Relaxed structures from a DFT study of Cl substituting for Si at the coincidence interface of tetragonal MoSi2(110) with Si-terminated 3C-SiC(111)

They can include metastable forms and reference structures, such as a clean host or a free molecule. Learned potentials proposed many of the starting structures, and made any amorphous part.

A periodic cell (ClMo27Si53), relaxed in r2SCAN:
81
Lattice="9.6053 0 0 0 9.6053 0 4.8027 4.8027 11.7272" pbc="T T T"
Mo 9.604 3.207 0.008
Mo 9.604 6.402 0.008
Mo 3.203 9.607 0.008
Mo 6.399 9.607 0.008
Mo 9.604 9.606 0.014
Si 4.801 1.599 1.297
Si 1.679 1.682 1.265
Si 7.923 1.682 1.265
Si 1.595 4.804 1.297
Si 4.801 4.804 1.284
Si 8.007 4.804 1.296
Si 1.68 7.926 1.264
Si 7.922 7.926 1.264
Si 4.801 8.011 1.296
Cl 9.604 9.603 2.464
Si 3.215 3.218 2.63
Si 6.388 3.218 2.63
Si 9.604 3.2 2.633
Si 3.215 6.391 2.63
Si 6.387 6.391 2.63
Si 9.604 6.406 2.633
Si 3.199 9.607 2.633
Si 6.404 9.608 2.633
Mo 1.628 1.631 3.929
Mo 4.801 1.603 3.915
Mo 7.974 1.631 3.93
Mo 4.801 4.805 3.917
Mo 8.002 4.805 3.915
Mo 11.205 4.804 3.915
Mo 1.627 7.979 3.927
Mo 4.801 8.005 3.915
Mo 7.976 7.979 3.927
Si 3.191 3.195 5.207
Si 6.411 3.195 5.208
Si 9.604 3.206 5.21
Si 3.192 6.414 5.208
Si 6.411 6.414 5.207
Si 9.604 6.403 5.21
Si 3.203 9.607 5.21
Si 6.399 9.607 5.21
Si 9.604 9.609 5.254
Si 4.801 4.804 6.533
Si 7.997 4.804 6.535
Si 11.21 4.804 6.535
Si 4.801 8.001 6.535
Si 7.998 8.001 6.532
Si 11.21 8.001 6.531
Si 4.801 11.213 6.535
Si 7.997 11.214 6.532
Si 11.21 11.213 6.532
Mo 6.399 3.206 7.827
Mo 9.604 3.21 7.829
Mo 12.809 3.206 7.827
Mo 6.399 6.402 7.827
Mo 9.604 6.399 7.828
Mo 12.808 6.402 7.827
Mo 3.207 9.607 7.828
Mo 6.395 9.607 7.829
Mo 9.604 9.607 7.816
Si 4.801 4.804 9.118
Si 8.005 4.804 9.11
Si 11.203 4.804 9.111
Si 4.801 8.008 9.111
Si 7.999 8.003 9.103
Si 11.208 8.003 9.103
Si 4.801 11.206 9.11
Si 7.999 11.211 9.103
Si 11.208 11.211 9.103
Si 6.393 6.396 10.44
Si 9.604 6.409 10.436
Si 12.815 6.396 10.44
Si 6.406 9.607 10.436
Si 9.604 9.607 10.423
Si 12.801 9.607 10.436
Si 6.393 12.817 10.44
Si 9.604 12.804 10.436
Si 12.814 12.817 10.44
Mo 8.012 8.016 11.719
Mo 11.195 8.016 11.719
Mo 8.013 11.198 11.718
Mo 11.195 11.198 11.719

A periodic cell (C36ClMo24Si83), relaxed in r2SCAN with the first 30 atoms held:
144
Lattice="9.0347 0 0 4.4959 7.8367 0 -0.4958 0.0552 24.0466" pbc="T T T"
Si 1.462 2.623 20.817
Si 4.448 2.596 20.824
Si 2.939 5.212 20.77
Si 4.48 7.847 20.835
Si 7.48 7.832 20.814
Si 10.461 7.825 20.773
Si 7.458 2.603 20.939
Si 5.952 5.205 20.933
Si 8.965 5.215 20.911
C 11.989 6.964 21.324
C 2.941 1.724 21.387
C 5.919 1.68 21.503
C 4.384 4.33 21.497
C 7.455 4.339 21.492
C 10.521 4.354 21.494
C 8.992 6.992 21.493
C 9.02 1.738 21.565
C 5.98 6.989 21.563
Si 11.907 6.914 23.203
Si 2.877 1.684 23.277
Si 9.576 2.962 23.502
Mo 2.838 4.301 23.549
Si 7.32 6.858 23.499
Mo 5.127 0.347 23.55
Mo 0.604 0.367 23.583
Si 7.329 1.659 23.645
Si 5.136 2.99 23.623
Si 5.071 5.556 23.643
Mo 7.377 4.29 23.733
Si 9.638 5.598 23.667
Si 2.205 0.981 1.694
Si 2.231 3.6 1.729
Si 4.479 7.53 1.704
Si 8.983 7.538 1.728
Si 6.721 0.96 1.763
Mo 4.468 2.293 1.768
Mo 8.995 2.296 1.8
Si 6.734 3.606 1.822
Si 4.433 4.911 1.761
Si 8.986 4.909 1.816
Mo 6.726 6.215 1.799
Mo 11.247 6.22 1.794
Mo 1.09 0.364 4.016
Mo 5.604 0.363 4.021
Si 3.351 1.673 3.998
Si 7.874 1.674 4.018
Si 5.584 2.967 4.011
Si 10.11 2.97 4.018
Mo 3.337 4.279 4.021
Mo 7.857 4.283 4.047
Si 5.603 5.596 4.016
Si 10.128 5.599 4.012
Si 7.838 6.891 4.017
Si 12.357 6.89 4.019
Mo 4.477 2.351 6.247
Si 2.197 1.034 6.261
Si 6.729 1.04 6.276
Mo 8.981 2.359 6.272
Si 2.211 3.663 6.271
Si 6.745 3.667 6.29
Si 4.457 4.96 6.274
Si 8.973 4.959 6.307
Mo 6.722 6.26 6.271
Mo 11.236 6.271 6.269
Si 4.463 7.578 6.26
Si 8.981 7.574 6.271
Mo 1.112 0.43 8.44
Si 3.335 1.722 8.443
Mo 5.603 0.403 8.494
Si 5.609 3.038 8.493
Mo 3.318 4.341 8.483
Si 12.36 6.941 8.526
Si 7.891 1.689 8.578
Si 10.087 3.025 8.565
Mo 7.857 4.343 8.578
Si 5.576 5.688 8.575
Si 10.128 5.653 8.615
Si 7.83 6.932 8.556
Si 2.272 1.131 10.621
Mo 4.448 2.395 10.567
Si 6.592 1.161 10.726
Si 4.452 4.874 10.712
Mo 8.992 2.373 10.817
Si 2.222 3.691 10.791
Si 6.699 3.698 10.799
Mo 11.265 6.321 10.782
Mo 6.661 6.354 10.814
Si 8.964 7.656 10.781
Si 8.99 5.031 10.963
Cl 4.429 7.647 11.425
Si 4.449 2.521 13.103
Si 1.37 2.527 13.21
Si 7.528 2.557 13.243
Si 2.9 5.179 13.21
Si 6.011 5.189 13.238
Si 7.405 7.679 13.201
Si 10.483 7.707 13.205
Si 8.965 5.13 13.307
Si 4.429 7.747 13.62
C 2.924 1.64 13.783
C 5.982 1.658 13.811
C 4.455 4.288 13.803
C 10.473 4.26 13.917
C 8.953 6.887 13.891
C 8.968 1.664 14.018
C 7.467 4.277 13.954
C 5.946 6.882 14.027
C 11.95 6.877 14.008
Si 2.944 1.675 15.71
Si 5.974 1.684 15.742
Si 4.457 4.299 15.737
Si 7.462 4.292 15.819
Si 10.471 4.284 15.792
Si 8.954 6.907 15.782
Si 8.975 1.695 15.88
Si 5.961 6.9 15.882
Si 11.956 6.898 15.872
C 4.454 0.823 16.374
C 2.955 3.413 16.379
C 5.954 3.423 16.422
C 10.444 6.024 16.439
C 1.466 0.824 16.451
C 7.46 0.82 16.461
C 8.966 3.438 16.478
C 4.445 6.024 16.458
C 7.468 6.028 16.473
Si 1.464 0.843 18.32
Si 4.459 0.838 18.273
Si 7.469 0.839 18.334
Si 2.952 3.441 18.276
Si 5.96 3.445 18.334
Si 10.452 6.049 18.312
Si 4.449 6.052 18.332
Si 8.957 3.454 18.361
Si 7.46 6.042 18.358
C 1.441 2.588 18.944
C 4.453 2.575 18.934
C 2.934 5.181 18.904
C 4.46 7.813 18.95
C 7.46 7.794 18.941
C 10.452 7.8 18.905
C 7.46 2.564 19.012
C 5.94 5.191 19.007
C 8.97 5.193 19.009

A periodic cell (C36ClMo24Si83), relaxed in r2SCAN with the first 30 atoms held:
144
Lattice="9.0347 0 0 4.4959 7.8367 0 -0.4958 0.0552 24.0466" pbc="T T T"
Si 1.462 2.623 20.817
Si 4.448 2.596 20.824
Si 2.939 5.212 20.77
Si 4.48 7.847 20.835
Si 7.48 7.832 20.814
Si 10.461 7.825 20.773
Si 7.458 2.603 20.939
Si 5.952 5.205 20.933
Si 8.965 5.215 20.911
C 11.989 6.964 21.324
C 2.941 1.724 21.387
C 5.919 1.68 21.503
C 4.384 4.33 21.497
C 7.455 4.339 21.492
C 10.521 4.354 21.494
C 8.992 6.992 21.493
C 9.02 1.738 21.565
C 5.98 6.989 21.563
Si 11.907 6.914 23.203
Si 2.877 1.684 23.277
Si 9.576 2.962 23.502
Mo 2.838 4.301 23.549
Si 7.32 6.858 23.499
Mo 5.127 0.347 23.55
Mo 0.604 0.367 23.583
Si 7.329 1.659 23.645
Si 5.136 2.99 23.623
Si 5.071 5.556 23.643
Mo 7.377 4.29 23.733
Si 9.638 5.598 23.667
Si 2.201 0.977 1.697
Si 2.228 3.597 1.726
Si 4.477 7.527 1.702
Si 8.981 7.535 1.725
Si 6.718 0.957 1.763
Mo 4.463 2.288 1.767
Mo 8.992 2.293 1.8
Si 6.73 3.602 1.818
Si 4.43 4.908 1.761
Si 8.984 4.907 1.814
Mo 6.722 6.212 1.798
Mo 11.246 6.217 1.794
Mo 1.085 0.357 4.022
Mo 5.601 0.358 4.019
Si 3.341 1.664 3.998
Si 7.87 1.668 4.016
Si 5.573 2.958 4.006
Si 10.105 2.963 4.014
Mo 3.333 4.274 4.02
Mo 7.851 4.276 4.04
Si 5.598 5.591 4.014
Si 10.128 5.596 4.011
Si 7.833 6.885 4.013
Si 12.357 6.886 4.014
Mo 4.452 2.331 6.247
Si 2.184 1.021 6.274
Si 6.719 1.026 6.266
Mo 8.987 2.326 6.272
Si 2.204 3.648 6.276
Si 6.729 3.653 6.268
Si 8.968 4.949 6.263
Si 4.444 4.952 6.266
Mo 6.701 6.273 6.272
Mo 11.227 6.261 6.266
Si 4.458 7.571 6.293
Si 8.97 7.566 6.274
Mo 7.811 4.303 8.43
Mo 5.604 0.397 8.492
Si 3.312 1.702 8.484
Si 7.863 1.719 8.539
Si 5.585 3.02 8.452
Mo 3.319 4.334 8.483
Si 5.596 5.641 8.544
Si 10.109 5.63 8.517
Mo 1.061 0.399 8.588
Si 10.072 3.055 8.579
Si 7.855 6.89 8.569
Si 12.334 6.924 8.609
Mo 4.473 2.405 10.567
Si 6.716 1.095 10.747
Si 6.63 3.647 10.651
Si 4.456 5.003 10.737
Si 8.968 7.791 10.741
Si 2.186 1.077 10.779
Mo 8.967 2.48 10.812
Si 2.336 3.617 10.757
Mo 6.759 6.268 10.803
Mo 11.19 6.273 10.779
Si 4.433 7.61 11.033
Cl 8.987 5.068 11.341
Si 4.471 2.539 13.098
Si 1.37 2.519 13.222
Si 7.565 2.534 13.228
Si 2.92 5.215 13.21
Si 6.01 5.232 13.222
Si 7.39 7.701 13.216
Si 10.513 7.715 13.211
Si 4.454 7.759 13.391
Si 8.982 5.153 13.518
C 2.944 1.662 13.792
C 5.998 1.669 13.808
C 4.468 4.306 13.798
C 7.467 4.279 13.934
C 10.495 4.269 13.926
C 8.961 6.916 13.902
C 8.986 1.653 14.024
C 5.946 6.903 14.028
C 11.982 6.902 13.998
Si 2.952 1.686 15.718
Si 5.988 1.691 15.739
Si 4.466 4.316 15.733
Si 7.464 4.297 15.829
Si 10.487 4.292 15.819
Si 8.962 6.926 15.812
Si 8.986 1.688 15.865
Si 5.958 6.918 15.866
Si 11.982 6.918 15.851
C 4.465 0.839 16.38
C 2.97 3.423 16.383
C 5.958 3.43 16.418
C 10.462 6.04 16.437
C 1.477 0.833 16.456
C 7.47 0.829 16.462
C 8.973 3.441 16.474
C 4.454 6.035 16.458
C 7.47 6.038 16.47
Si 1.469 0.848 18.319
Si 4.465 0.845 18.279
Si 7.476 0.844 18.332
Si 2.959 3.447 18.28
Si 5.965 3.451 18.334
Si 4.455 6.059 18.329
Si 10.461 6.057 18.313
Si 8.962 3.457 18.36
Si 7.463 6.048 18.358
C 1.446 2.593 18.943
C 4.458 2.581 18.935
C 2.94 5.186 18.904
C 7.465 7.799 18.941
C 10.457 7.806 18.906
C 7.464 2.569 19.01
C 5.943 5.195 19.006
C 8.976 5.198 19.006
C 4.465 7.817 18.95

A periodic cell (C36ClMo24Si83), relaxed in r2SCAN with the first 30 atoms held:
144
Lattice="9.0347 0 0 4.4959 7.8367 0 -0.4958 0.0552 24.0466" pbc="T T T"
Si 1.462 2.623 20.817
Si 4.448 2.596 20.824
Si 2.939 5.212 20.77
Si 4.48 7.847 20.835
Si 7.48 7.832 20.814
Si 10.461 7.825 20.773
Si 7.458 2.603 20.939
Si 5.952 5.205 20.933
Si 8.965 5.215 20.911
C 11.989 6.964 21.324
C 2.941 1.724 21.387
C 5.919 1.68 21.503
C 4.384 4.33 21.497
C 7.455 4.339 21.492
C 10.521 4.354 21.494
C 8.992 6.992 21.493
C 9.02 1.738 21.565
C 5.98 6.989 21.563
Si 11.907 6.914 23.203
Si 2.877 1.684 23.277
Si 9.576 2.962 23.502
Mo 2.838 4.301 23.549
Si 7.32 6.858 23.499
Mo 5.127 0.347 23.55
Mo 0.604 0.367 23.583
Si 7.329 1.659 23.645
Si 5.136 2.99 23.623
Si 5.071 5.556 23.643
Mo 7.377 4.29 23.733
Si 9.638 5.598 23.667
Si 2.193 0.93 1.7
Si 2.219 3.547 1.723
Si 4.467 7.48 1.696
Si 8.974 7.487 1.722
Si 6.712 0.908 1.761
Mo 4.454 2.24 1.763
Mo 8.981 2.246 1.799
Si 6.722 3.551 1.815
Si 4.42 4.858 1.759
Si 8.976 4.857 1.817
Mo 6.712 6.164 1.797
Mo 11.234 6.165 1.796
Mo 1.066 0.262 4.014
Mo 5.585 0.267 4.014
Si 3.328 1.573 3.994
Si 7.855 1.574 4.014
Si 5.559 2.864 4.011
Si 10.087 2.867 4.02
Mo 3.312 4.176 4.019
Mo 7.832 4.181 4.042
Si 5.574 5.492 3.997
Si 10.107 5.497 4.007
Si 7.818 6.792 4.008
Si 12.338 6.791 4.018
Mo 6.682 6.113 6.244
Si 2.164 0.894 6.255
Si 6.701 0.893 6.263
Mo 4.434 2.191 6.257
Mo 8.956 2.198 6.268
Si 2.173 3.502 6.284
Si 6.707 3.508 6.289
Si 4.411 4.802 6.258
Si 8.937 4.8 6.284
Mo 11.194 6.123 6.257
Si 4.431 7.432 6.285
Si 8.952 7.43 6.25
Si 7.716 6.783 8.427
Mo 1.004 0.2 8.468
Mo 5.574 0.226 8.493
Si 3.266 1.542 8.504
Si 5.559 2.829 8.52
Mo 3.278 4.131 8.485
Mo 7.821 4.129 8.511
Si 5.541 5.425 8.503
Si 10.102 5.391 8.517
Si 12.327 6.75 8.537
Si 7.834 1.542 8.577
Si 10.056 2.77 8.661
Si 9.041 6.919 10.356
Mo 4.425 2.222 10.643
Mo 6.661 6.003 10.635
Si 4.446 4.734 10.703
Mo 11.272 6.041 10.709
Si 6.591 0.816 10.81
Si 6.645 3.447 10.795
Si 2.186 3.471 10.842
Si 4.446 7.365 10.798
Mo 8.83 2.167 10.912
Si 8.941 4.688 11.074
Cl 2.773 0.449 11.441
Si 6.067 0.051 13.218
Si 4.537 2.669 13.161
Si 2.969 5.306 13.174
Si 6.084 5.321 13.176
Si 0.029 0.092 13.275
Si 1.486 2.686 13.294
Si 7.568 2.683 13.277
Si 9.012 5.221 13.325
Si 3.021 0.097 13.535
C 4.524 4.438 13.807
C 6.046 1.794 13.887
C 10.547 4.409 13.945
C 9.038 7.013 13.86
C 12.06 7.038 13.899
C 3.022 1.848 13.954
C 9.051 1.804 13.982
C 7.507 4.4 13.976
C 6.014 7.04 13.954
Si 4.508 4.405 15.736
Si 3.004 1.814 15.821
Si 6.026 1.786 15.781
Si 7.502 4.385 15.824
Si 10.525 4.386 15.813
Si 5.996 7.009 15.835
Si 9.019 7 15.803
Si 12.036 7.017 15.793
Si 9.03 1.789 15.852
C 4.508 0.91 16.41
C 7.52 0.911 16.448
C 3.007 3.538 16.43
C 5.993 3.52 16.442
C 4.494 6.13 16.429
C 10.52 6.134 16.413
C 1.508 0.917 16.456
C 9.011 3.528 16.474
C 7.508 6.128 16.452
Si 1.486 0.896 18.325
Si 4.49 0.889 18.297
Si 7.504 0.892 18.328
Si 2.982 3.508 18.303
Si 5.985 3.502 18.343
Si 4.478 6.114 18.317
Si 7.485 6.101 18.347
Si 10.491 6.112 18.302
Si 8.985 3.506 18.357
C 1.465 2.637 18.946
C 4.478 2.624 18.945
C 2.964 5.241 18.906
C 7.482 7.842 18.942
C 10.484 7.85 18.907
C 7.485 2.611 19.008
C 5.963 5.244 19.001
C 8.998 5.246 18.994
C 4.484 7.86 18.951

A periodic cell (C36ClMo24Si83), relaxed in r2SCAN with the first 30 atoms held:
144
Lattice="9.0347 0 0 4.4959 7.8367 0 -0.4958 0.0552 24.0466" pbc="T T T"
Si 1.462 2.623 20.817
Si 4.448 2.596 20.824
Si 2.939 5.212 20.77
Si 4.48 7.847 20.835
Si 7.48 7.832 20.814
Si 10.461 7.825 20.773
Si 7.458 2.603 20.939
Si 5.952 5.205 20.933
Si 8.965 5.215 20.911
C 11.989 6.964 21.324
C 2.941 1.724 21.387
C 5.919 1.68 21.503
C 4.384 4.33 21.497
C 7.455 4.339 21.492
C 10.521 4.354 21.494
C 8.992 6.992 21.493
C 9.02 1.738 21.565
C 5.98 6.989 21.563
Si 11.907 6.914 23.203
Si 2.877 1.684 23.277
Si 9.576 2.962 23.502
Mo 2.838 4.301 23.549
Si 7.32 6.858 23.499
Mo 5.127 0.347 23.55
Mo 0.604 0.367 23.583
Si 7.329 1.659 23.645
Si 5.136 2.99 23.623
Si 5.071 5.556 23.643
Mo 7.377 4.29 23.733
Si 9.638 5.598 23.667
Si 2.218 0.931 1.698
Si 2.245 3.547 1.724
Si 4.494 7.482 1.701
Si 8.999 7.487 1.723
Si 6.739 0.909 1.758
Mo 4.482 2.241 1.767
Mo 9.008 2.248 1.799
Si 6.749 3.553 1.818
Si 4.447 4.859 1.76
Si 9 4.858 1.816
Mo 6.737 6.166 1.798
Mo 11.263 6.167 1.795
Mo 1.118 0.267 4.023
Mo 5.634 0.267 4.013
Si 3.379 1.576 3.998
Si 7.907 1.577 4.012
Si 5.611 2.867 4.011
Si 10.138 2.871 4.016
Mo 3.364 4.18 4.018
Mo 7.885 4.183 4.047
Si 5.626 5.495 4.004
Si 10.159 5.5 4.008
Si 7.866 6.793 4.008
Si 12.391 6.794 4.018
Si 6.777 0.897 6.246
Mo 4.508 2.208 6.246
Si 9.028 7.434 6.249
Si 2.237 0.898 6.264
Mo 9.029 2.202 6.287
Si 2.259 3.513 6.279
Si 6.776 3.511 6.296
Si 4.491 4.806 6.267
Si 9.019 4.803 6.282
Mo 6.748 6.118 6.261
Mo 11.284 6.113 6.252
Si 4.503 7.433 6.288
Mo 5.625 0.201 8.39
Si 7.865 6.735 8.433
Si 3.405 1.538 8.505
Si 5.683 2.795 8.541
Mo 3.396 4.133 8.489
Si 10.188 5.443 8.54
Si 5.641 5.452 8.531
Mo 1.132 0.228 8.553
Si 7.913 1.535 8.564
Si 10.152 2.827 8.604
Mo 7.917 4.142 8.555
Si 12.394 6.79 8.568
Si 8.962 7.313 10.479
Mo 4.588 2.152 10.651
Si 4.524 4.753 10.699
Mo 11.337 6.04 10.684
Mo 6.761 6.088 10.74
Si 2.335 0.855 10.808
Si 2.327 3.465 10.808
Si 6.79 3.566 10.837
Mo 9.174 2.202 10.874
Si 4.597 7.298 10.859
Si 9.064 4.828 10.977
Cl 6.531 0.613 11.453
Si 1.378 2.643 13.241
Si 4.41 2.639 13.161
Si 2.874 5.291 13.18
Si 6 5.31 13.199
Si 7.374 7.816 13.205
Si -0.066 0.059 13.311
Si 7.464 2.714 13.311
Si 8.978 5.214 13.283
Si 5.981 0.097 13.507
C 2.905 1.748 13.843
C 4.439 4.415 13.801
C 8.948 7.005 13.827
C 10.472 4.367 13.942
C 5.939 1.846 13.967
C 8.93 1.786 13.967
C 7.456 4.422 13.969
C 5.906 7.013 13.963
C 11.965 7.013 13.958
Si 2.927 1.758 15.743
Si 4.445 4.391 15.734
Si 5.95 1.808 15.84
Si 8.954 1.776 15.847
Si 7.452 4.386 15.831
Si 10.465 4.364 15.798
Si 5.927 7 15.825
Si 8.939 6.989 15.788
Si 11.97 6.992 15.838
C 1.439 0.904 16.44
C 4.437 0.897 16.401
C 2.951 3.494 16.39
C 4.437 6.112 16.443
C 7.443 6.126 16.449
C 10.445 6.112 16.416
C 7.451 0.902 16.463
C 5.942 3.536 16.465
C 8.954 3.514 16.473
Si 1.449 0.89 18.313
Si 4.449 0.881 18.292
Si 7.468 0.886 18.338
Si 2.948 3.488 18.281
Si 4.443 6.104 18.324
Si 7.449 6.097 18.348
Si 10.451 6.099 18.302
Si 5.954 3.506 18.356
Si 8.951 3.499 18.357
C 1.435 2.629 18.942
C 4.449 2.617 18.94
C 2.93 5.225 18.898
C 7.447 7.839 18.941
C 10.449 7.842 18.906
C 7.455 2.607 19.014
C 5.933 5.244 19.011
C 8.963 5.238 18.995
C 4.453 7.854 18.951

A periodic cell (C36ClMo24Si83), relaxed in r2SCAN with the first 30 atoms held:
144
Lattice="9.0347 0 0 4.4959 7.8367 0 -0.4958 0.0552 24.0466" pbc="T T T"
Si 1.462 2.623 20.817
Si 4.448 2.596 20.824
Si 2.939 5.212 20.77
Si 4.48 7.847 20.835
Si 7.48 7.832 20.814
Si 10.461 7.825 20.773
Si 7.458 2.603 20.939
Si 5.952 5.205 20.933
Si 8.965 5.215 20.911
C 11.989 6.964 21.324
C 2.941 1.724 21.387
C 5.919 1.68 21.503
C 4.384 4.33 21.497
C 7.455 4.339 21.492
C 10.521 4.354 21.494
C 8.992 6.992 21.493
C 9.02 1.738 21.565
C 5.98 6.989 21.563
Si 11.907 6.914 23.203
Si 2.877 1.684 23.277
Si 9.576 2.962 23.502
Mo 2.838 4.301 23.549
Si 7.32 6.858 23.499
Mo 5.127 0.347 23.55
Mo 0.604 0.367 23.583
Si 7.329 1.659 23.645
Si 5.136 2.99 23.623
Si 5.071 5.556 23.643
Mo 7.377 4.29 23.733
Si 9.638 5.598 23.667
Si 2.188 0.949 1.702
Si 2.215 3.568 1.728
Si 4.463 7.499 1.703
Si 8.969 7.506 1.728
Si 6.706 0.928 1.763
Mo 4.45 2.26 1.772
Mo 8.977 2.265 1.804
Si 6.719 3.574 1.822
Si 4.417 4.879 1.762
Si 8.97 4.878 1.821
Mo 6.708 6.183 1.804
Mo 11.229 6.186 1.803
Mo 1.055 0.302 4.03
Mo 5.572 0.304 4.027
Si 3.318 1.611 4.002
Si 7.842 1.612 4.013
Si 5.549 2.904 4.017
Si 10.078 2.907 4.022
Mo 3.307 4.217 4.027
Si 5.571 5.534 4.015
Si 10.099 5.538 4.019
Si 7.807 6.83 4.021
Si 12.326 6.828 4.029
Mo 7.825 4.22 4.057
Si 2.155 0.946 6.275
Si 6.679 0.945 6.279
Mo 4.428 2.249 6.264
Mo 8.943 2.255 6.288
Si 2.17 3.575 6.264
Si 6.693 3.57 6.287
Si 4.404 4.864 6.288
Si 8.932 4.871 6.309
Mo 6.675 6.183 6.28
Mo 11.186 6.184 6.276
Si 4.417 7.486 6.28
Si 8.943 7.487 6.272
Mo 5.544 0.3 8.515
Si 3.249 1.637 8.501
Si 5.527 2.908 8.523
Si 10.015 2.905 8.52
Mo 3.301 4.23 8.453
Si 5.537 5.521 8.527
Si 7.79 6.815 8.514
Mo 1.017 0.284 8.553
Si 7.807 1.606 8.582
Mo 7.802 4.225 8.553
Si 10.087 5.483 8.634
Si 12.289 6.81 8.574
Mo 4.355 2.268 10.642
Si 2.256 0.705 10.694
Si 4.386 4.883 10.698
Si 8.949 7.48 10.724
Si 6.614 0.935 10.782
Mo 8.783 2.198 10.821
Si 6.609 3.533 10.796
Mo 6.625 6.112 10.757
Mo 11.173 6.187 10.801
Si 8.807 4.929 10.913
Si 4.385 7.453 10.897
Cl 2.063 3.187 11.344
Si 4.563 2.584 13.156
Si 7.562 2.655 13.221
Si 2.994 5.306 13.22
Si 6.06 5.268 13.201
Si 7.446 7.786 13.215
Si 10.549 7.778 13.205
Si 9.028 5.191 13.274
Si 4.507 7.857 13.298
Si 1.568 2.662 13.493
C 6.069 1.721 13.843
C 4.522 4.362 13.814
C 9.001 6.96 13.844
C 3.046 1.712 13.881
C 9.072 1.78 13.902
C 7.52 4.359 13.943
C 10.554 4.397 13.969
C 5.98 6.979 13.965
C 12.051 7.007 13.966
Si 4.508 4.362 15.741
Si 3.017 1.731 15.783
Si 6.033 1.743 15.757
Si 9.033 1.764 15.832
Si 7.505 4.357 15.806
Si 10.524 4.375 15.836
Si 5.989 6.97 15.826
Si 8.995 6.966 15.77
Si 12.031 6.984 15.827
C 1.506 0.882 16.436
C 4.519 0.87 16.395
C 7.529 0.89 16.441
C 3.004 3.479 16.4
C 6 3.481 16.422
C 4.49 6.088 16.44
C 7.499 6.094 16.445
C 10.504 6.115 16.425
C 9.011 3.5 16.464
Si 1.486 0.876 18.314
Si 4.493 0.868 18.287
Si 7.508 0.879 18.327
Si 2.981 3.479 18.29
Si 5.988 3.481 18.335
Si 4.477 6.09 18.321
Si 7.482 6.08 18.342
Si 10.485 6.097 18.306
Si 8.983 3.489 18.355
C 1.463 2.618 18.939
C 4.479 2.605 18.936
C 2.959 5.217 18.9
C 4.485 7.842 18.946
C 7.482 7.826 18.934
C 10.488 7.838 18.904
C 7.486 2.597 19.007
C 5.963 5.223 18.999
C 8.995 5.229 18.993

A periodic cell (C36ClMo24Si83), relaxed in r2SCAN with the first 30 atoms held:
144
Lattice="9.0347 0 0 4.4959 7.8367 0 -0.4958 0.0552 24.0466" pbc="T T T"
Si 1.462 2.623 20.817
Si 4.448 2.596 20.824
Si 2.939 5.212 20.77
Si 4.48 7.847 20.835
Si 7.48 7.832 20.814
Si 10.461 7.825 20.773
Si 7.458 2.603 20.939
Si 5.952 5.205 20.933
Si 8.965 5.215 20.911
C 11.989 6.964 21.324
C 2.941 1.724 21.387
C 5.919 1.68 21.503
C 4.384 4.33 21.497
C 7.455 4.339 21.492
C 10.521 4.354 21.494
C 8.992 6.992 21.493
C 9.02 1.738 21.565
C 5.98 6.989 21.563
Si 11.907 6.914 23.203
Si 2.877 1.684 23.277
Si 9.576 2.962 23.502
Mo 2.838 4.301 23.549
Si 7.32 6.858 23.499
Mo 5.127 0.347 23.55
Mo 0.604 0.367 23.583
Si 7.329 1.659 23.645
Si 5.136 2.99 23.623
Si 5.071 5.556 23.643
Mo 7.377 4.29 23.733
Si 9.638 5.598 23.667
Si 2.238 0.952 1.692
Si 2.266 3.57 1.728
Si 4.513 7.503 1.706
Si 9.018 7.508 1.729
Si 6.755 0.929 1.761
Mo 4.502 2.264 1.771
Mo 9.029 2.269 1.799
Si 6.768 3.575 1.823
Si 4.467 4.881 1.762
Si 9.019 4.88 1.813
Mo 6.758 6.188 1.8
Mo 11.284 6.19 1.793
Mo 1.157 0.309 4.023
Mo 5.669 0.309 4.019
Si 3.416 1.616 4.003
Si 7.941 1.617 4.014
Si 5.646 2.908 4.011
Si 10.179 2.915 4.008
Mo 3.405 4.223 4.025
Mo 7.923 4.226 4.046
Si 5.669 5.539 4.017
Si 10.197 5.543 4.013
Si 7.903 6.832 4.015
Si 12.428 6.835 4.014
Si 2.297 0.95 6.273
Si 6.825 0.955 6.263
Mo 4.574 2.262 6.267
Mo 9.09 2.261 6.269
Si 2.317 3.582 6.271
Si 6.833 3.583 6.274
Si 4.556 4.876 6.283
Si 9.072 4.873 6.302
Mo 6.813 6.186 6.277
Mo 11.336 6.195 6.259
Si 4.57 7.493 6.275
Si 9.076 7.491 6.259
Mo 1.204 0.292 8.533
Mo 5.73 0.297 8.5
Si 3.469 1.615 8.51
Si 7.996 1.666 8.493
Si 5.721 2.954 8.516
Mo 3.453 4.224 8.49
Mo 8.024 4.25 8.492
Si 10.247 5.526 8.542
Si 7.966 6.836 8.533
Si 12.502 6.801 8.53
Si 10.246 2.899 8.552
Si 5.765 5.51 8.614
Si 7.037 0.684 10.52
Mo 4.605 2.275 10.647
Si 2.401 0.939 10.736
Mo 9.201 2.214 10.742
Mo 11.38 6.095 10.72
Si 2.4 3.516 10.771
Si 4.622 4.862 10.756
Si 9.138 4.865 10.809
Mo 6.878 6.253 10.844
Si 9.173 7.525 10.784
Si 4.648 7.424 10.947
Cl 6.9 2.984 11.437
Si 1.3 2.604 13.195
Si 4.326 2.568 13.159
Si 2.829 5.226 13.171
Si 8.852 5.168 13.241
Si 5.897 5.274 13.242
Si 7.312 7.715 13.201
Si 10.38 7.772 13.229
Si 4.377 7.822 13.341
Si 7.318 2.603 13.562
C 2.817 1.68 13.809
C 4.364 4.338 13.826
C 5.825 1.68 13.928
C 8.858 1.736 13.948
C 10.385 4.327 13.891
C 8.867 6.919 13.87
C 11.893 6.956 13.916
C 7.362 4.353 13.987
C 5.842 6.958 14.016
Si 2.868 1.71 15.724
Si 4.388 4.34 15.745
Si 5.875 1.707 15.824
Si 8.907 1.734 15.85
Si 10.407 4.331 15.772
Si 8.894 6.939 15.781
Si 11.913 6.949 15.81
Si 7.394 4.351 15.856
Si 5.878 6.954 15.856
C 4.367 0.843 16.407
C 1.388 0.867 16.443
C 2.888 3.45 16.374
C 5.888 3.463 16.443
C 4.381 6.066 16.443
C 10.402 6.07 16.412
C 7.403 0.855 16.452
C 8.907 3.477 16.466
C 7.397 6.083 16.471
Si 1.42 0.867 18.317
Si 4.412 0.852 18.293
Si 7.438 0.858 18.332
Si 2.913 3.463 18.275
Si 5.921 3.47 18.347
Si 4.41 6.077 18.323
Si 10.424 6.074 18.298
Si 8.923 3.476 18.357
Si 7.421 6.07 18.358
C 1.407 2.608 18.942
C 4.417 2.593 18.934
C 2.903 5.2 18.899
C 4.427 7.83 18.948
C 7.417 7.814 18.946
C 10.421 7.819 18.902
C 7.429 2.583 19.008
C 5.905 5.213 19.005
C 8.941 5.216 18.997
